Relaxed structures: C2/m TaAs2(100) on Pm-3m SrTiO3(110)

4 cells of TaAs2(100) on 5 of SrTiO3(110), with [010] along [1-11]; the film is strained by +4.8% and −3.1% in the plane and −0.1% along its normal. The learned potential PET-MAD placed the film on the substrate, for up to three pairs of terminations. DFT then relaxed up to 6 Å on each side of the interface, with the rest of the substrate held and the rest of the film rigid, and the same atoms of each slab alone.

The interface (48 As, 105 O, 35 Sr, 24 Ta and 35 Ti atoms), relaxed in r2SCAN+rVV10:
247
Lattice="3.902 5.5182 0 -11.7059 11.0365 0 0 0 44.8" pbc="T T F"
O -1.948 4.438 7.075
O 1.954 4.438 7.075
O -9.752 9.956 7.075
O -5.85 9.956 7.075
O -1.948 9.956 7.075
O 0.002 2.602 7.981
O -7.802 8.12 7.981
O -3.9 8.12 7.981
O 0.002 8.12 7.981
O -7.802 13.638 7.981
Ti -1.95 3.034 8.104
Ti 1.952 3.034 8.104
Ti -5.852 8.552 8.104
Ti -1.95 8.552 8.104
Ti -5.852 14.07 8.104
Sr 0.001 0.075 8.157
Sr -3.9 5.593 8.157
Sr 0.001 5.593 8.157
Sr -7.802 11.111 8.157
Sr -3.901 11.111 8.157
O -5.852 6.721 9.394
O -1.95 6.721 9.394
O 1.952 6.721 9.394
O -9.754 12.239 9.394
O -5.852 12.239 9.394
O -1.951 3.964 9.654
O 1.95 3.964 9.654
O -9.755 9.482 9.654
O -5.854 9.482 9.654
O -1.952 9.482 9.654
Sr 0.001 2.793 10.927
O -3.902 5.502 10.889
O 0 5.502 10.889
Ti -5.851 5.583 10.881
Ti -1.949 5.583 10.881
Ti 1.953 5.583 10.881
Sr -7.803 8.312 10.927
Sr -3.901 8.312 10.927
Sr 0.001 8.312 10.927
O -7.804 11.02 10.889
O -3.902 11.02 10.889
Ti -9.753 11.101 10.881
Ti -5.851 11.102 10.881
Sr -7.803 13.83 10.927
O -7.804 16.538 10.889
O -1.951 4.139 12.274
O 1.951 4.139 12.274
O -5.853 6.898 12.274
O -1.951 6.898 12.274
O 1.951 6.898 12.274
O -9.755 9.657 12.274
O -5.853 9.657 12.274
O -1.951 9.657 12.274
O -9.755 12.416 12.274
O -5.853 12.416 12.274
Sr 0 0 13.653
Ti -1.951 2.759 13.653
O 0 2.759 13.653
Ti 1.951 2.759 13.653
Sr -3.902 5.518 13.653
Sr 0 5.518 13.653
O -7.804 8.277 13.653
Ti -5.853 8.277 13.653
O -3.902 8.277 13.653
Ti -1.951 8.277 13.653
O 0 8.277 13.653
Sr -7.804 11.037 13.653
Sr -3.902 11.037 13.653
O -7.804 13.796 13.653
Ti -5.853 13.796 13.653
O -1.951 4.139 15.033
O 1.951 4.139 15.033
O -5.853 6.898 15.033
O -1.951 6.898 15.033
O 1.951 6.898 15.033
O -9.755 9.657 15.033
O -5.853 9.657 15.033
O -1.951 9.657 15.033
O -9.755 12.416 15.033
O -5.853 12.416 15.033
O 0 0 16.412
Sr 0 2.759 16.412
Ti -5.853 5.518 16.412
O -3.902 5.518 16.412
Ti -1.951 5.518 16.412
O 0 5.518 16.412
Ti 1.951 5.518 16.412
Sr -7.804 8.277 16.412
Sr -3.902 8.277 16.412
Sr 0 8.277 16.412
Ti -9.755 11.037 16.412
O -7.804 11.037 16.412
Ti -5.853 11.037 16.412
O -3.902 11.037 16.412
Sr -7.804 13.796 16.412
O -1.951 4.139 17.792
O 1.951 4.139 17.792
O -5.853 6.898 17.792
O -1.951 6.898 17.792
O 1.951 6.898 17.792
O -9.755 9.657 17.792
O -5.853 9.657 17.792
O -1.951 9.657 17.792
O -9.755 12.416 17.792
O -5.853 12.416 17.792
Sr 0 0 19.171
Ti -1.951 2.759 19.171
O 0 2.759 19.171
Ti 1.951 2.759 19.171
Sr -3.902 5.518 19.171
Sr 0 5.518 19.171
O -7.804 8.277 19.171
Ti -5.853 8.277 19.171
O -3.902 8.277 19.171
Ti -1.951 8.277 19.171
O 0 8.277 19.171
Sr -7.804 11.037 19.171
Sr -3.902 11.037 19.171
O -7.804 13.796 19.171
Ti -5.853 13.796 19.171
O -9.797 9.701 20.519
O -1.919 9.683 20.537
O -1.951 4.162 20.567
O 1.965 4.162 20.567
O -5.846 6.921 20.629
O -5.829 9.652 20.588
O -9.79 12.463 20.637
O -5.816 12.45 20.648
O -1.906 6.935 20.654
O 1.931 6.923 20.661
Sr -7.766 8.266 21.824
Sr -0.016 2.733 21.932
Ti -5.799 5.467 21.898
Ti -1.921 5.508 21.913
O -3.848 5.569 21.937
Sr 0.016 8.236 21.873
Sr -3.851 8.267 21.917
Ti -9.784 11.045 21.888
O -7.81 11.028 21.888
Ti -5.842 11.024 21.91
Sr -7.838 13.805 21.859
O -0.014 5.411 21.991
Ti 1.947 5.5 21.953
O 3.872 5.51 22.018
O -3.854 10.996 21.992
O -9.728 9.476 23.168
O -1.775 9.503 23.249
O -2.11 3.959 23.333
O 1.942 3.974 23.302
O -5.863 9.577 23.387
O -5.688 6.721 23.476
O 1.802 6.75 23.549
O -5.879 12.147 23.498
O -9.802 12.193 23.506
O -1.788 6.821 23.57
O -7.724 7.989 24.423
Sr -7.889 10.932 24.466
Ti -5.829 13.755 24.47
O -0.087 2.559 24.635
Sr -3.742 5.573 24.584
Ti -5.865 8.165 24.568
O -3.856 8.324 24.638
Sr -3.815 10.947 24.559
O -7.781 13.713 24.629
Ti -1.903 2.769 24.74
Sr 0.031 5.435 24.685
Ti -9.726 13.763 24.675
Ti -1.921 8.363 24.784
Sr -7.816 16.459 24.801
O 0.048 7.944 25.489
O -1.771 10.128 25.708
O -1.925 4.349 25.942
O -9.281 9.263 25.889
O 1.627 3.987 25.987
O -7.196 10.732 26.672
As -2.707 7.589 27.277
As -9.652 12.09 27.279
As -4.849 4.787 27.396
As -6.242 7.986 27.359
As 2.474 6.638 27.496
As 0.61 4.005 27.631
Ta -0.117 7.841 27.615
As -4.415 10.867 27.626
As -7.581 14.572 27.613
Ta -1.846 5.226 27.678
Ta -8.686 9.625 27.713
Ta -6.854 12.111 27.984
Ta -6.328 5.971 29.248
Ta -4.414 8.72 29.204
Ta 0.48 1.86 29.263
As -1.903 3.133 29.253
As -4.675 12.97 29.307
Ta 2.444 4.63 29.375
As 0.104 5.983 29.421
As -6.687 10.096 29.524
As -3.613 6.174 29.708
As -1.681 8.938 29.737
As -10.451 10.378 29.739
As -8.523 13.13 29.844
As -5.745 7.575 31.318
As -3.818 10.345 31.306
As 1.058 3.461 31.369
As 3.031 6.242 31.371
As -2.65 3.642 31.657
As -0.703 6.409 31.689
As -7.533 10.565 31.733
As -5.554 13.321 31.684
Ta -4.972 5.057 31.82
Ta -3.027 7.815 31.801
Ta -9.852 11.986 31.863
Ta -7.885 14.754 31.858
Ta -0.61 4.362 33.333
Ta 1.341 7.121 33.333
Ta -7.438 8.501 33.333
Ta -5.487 11.26 33.333
As -2.92 5.775 33.437
As -0.969 8.534 33.437
As -9.749 9.914 33.437
As -7.798 12.673 33.437
As 0.209 1.856 33.86
As 2.16 4.615 33.86
As -4.668 8.754 33.86
As -2.717 11.513 33.86
As -1.977 3.225 35.369
As -0.026 5.984 35.369
As -6.854 10.123 35.369
As -4.903 12.882 35.369
As -3.697 6.266 35.754
As -1.746 9.025 35.754
As -10.525 10.405 35.754
As -8.574 13.164 35.754
Ta 0.782 3.47 35.931
Ta 2.733 6.229 35.931
Ta -6.047 7.608 35.931
Ta -4.096 10.368 35.931
Ta -3.579 4.163 37.265
Ta -1.628 6.922 37.265
Ta -8.457 11.061 37.265
Ta -6.506 13.82 37.265
As 0.877 1.313 37.555
As 2.828 4.072 37.555
As -4 8.211 37.555
As -2.049 10.97 37.555
As -1.036 4.514 37.809
As 0.914 7.274 37.809
As -7.865 8.653 37.809
As -5.914 11.412 37.809

The strained slab of C2/m TaAs2(100) alone (48 As and 24 Ta atoms), relaxed in r2SCAN+rVV10:
72
Lattice="3.902 5.5182 0 -11.7059 11.0365 0 0 0 24" pbc="T T F"
As -4.096 4.596 6.673
As -2.145 7.356 6.674
As -8.973 11.494 6.674
As -7.022 14.253 6.674
As 0.764 3.654 6.976
As 2.715 6.413 6.976
As -6.064 7.793 6.976
As -4.113 10.552 6.976
Ta -1.598 4.984 7.34
Ta 0.353 7.743 7.34
Ta -8.427 9.123 7.34
Ta -6.476 11.882 7.34
Ta 0.848 1.534 8.655
Ta 2.799 4.293 8.655
Ta -5.981 5.673 8.655
Ta -4.03 8.432 8.655
As -1.456 2.879 8.833
As 0.495 5.638 8.833
As -6.333 9.777 8.833
As -4.382 12.536 8.833
As -3.266 5.922 9.177
As -1.314 8.681 9.177
As -10.094 10.061 9.177
As -8.143 12.82 9.177
As 1.416 3.154 10.723
As 3.367 5.913 10.723
As -5.412 7.293 10.723
As -3.461 10.052 10.723
As -2.294 3.367 11.133
As -0.343 6.126 11.133
As -7.172 10.264 11.133
As -5.221 13.024 11.133
Ta -4.617 4.788 11.242
Ta -2.666 7.547 11.242
Ta -9.495 11.685 11.242
Ta -7.543 14.444 11.242
Ta -0.252 4.062 12.747
Ta 1.7 6.822 12.747
Ta -7.08 8.201 12.747
Ta -5.129 10.96 12.747
As -2.562 5.476 12.851
As -0.611 8.235 12.851
As -9.391 9.614 12.851
As -7.44 12.373 12.851
As 0.567 1.556 13.274
As 2.518 4.316 13.274
As -4.31 8.454 13.274
As -2.359 11.213 13.274
As -1.619 2.925 14.783
As 0.332 5.684 14.783
As -6.496 9.823 14.783
As -4.545 12.582 14.783
As -3.339 5.967 15.168
As -1.388 8.726 15.168
As -10.167 10.105 15.168
As -8.216 12.864 15.168
Ta 1.14 3.17 15.345
Ta 3.091 5.929 15.345
Ta -5.689 7.309 15.345
Ta -3.738 10.068 15.345
Ta -3.221 3.863 16.679
Ta -1.27 6.622 16.679
Ta -8.099 10.761 16.679
Ta -6.148 13.52 16.679
As -3.642 7.911 16.969
As -1.691 10.67 16.969
As -10.47 12.05 16.969
As -8.519 14.809 16.969
As -0.678 4.215 17.224
As 1.272 6.974 17.224
As -7.507 8.353 17.224
As -5.556 11.112 17.224
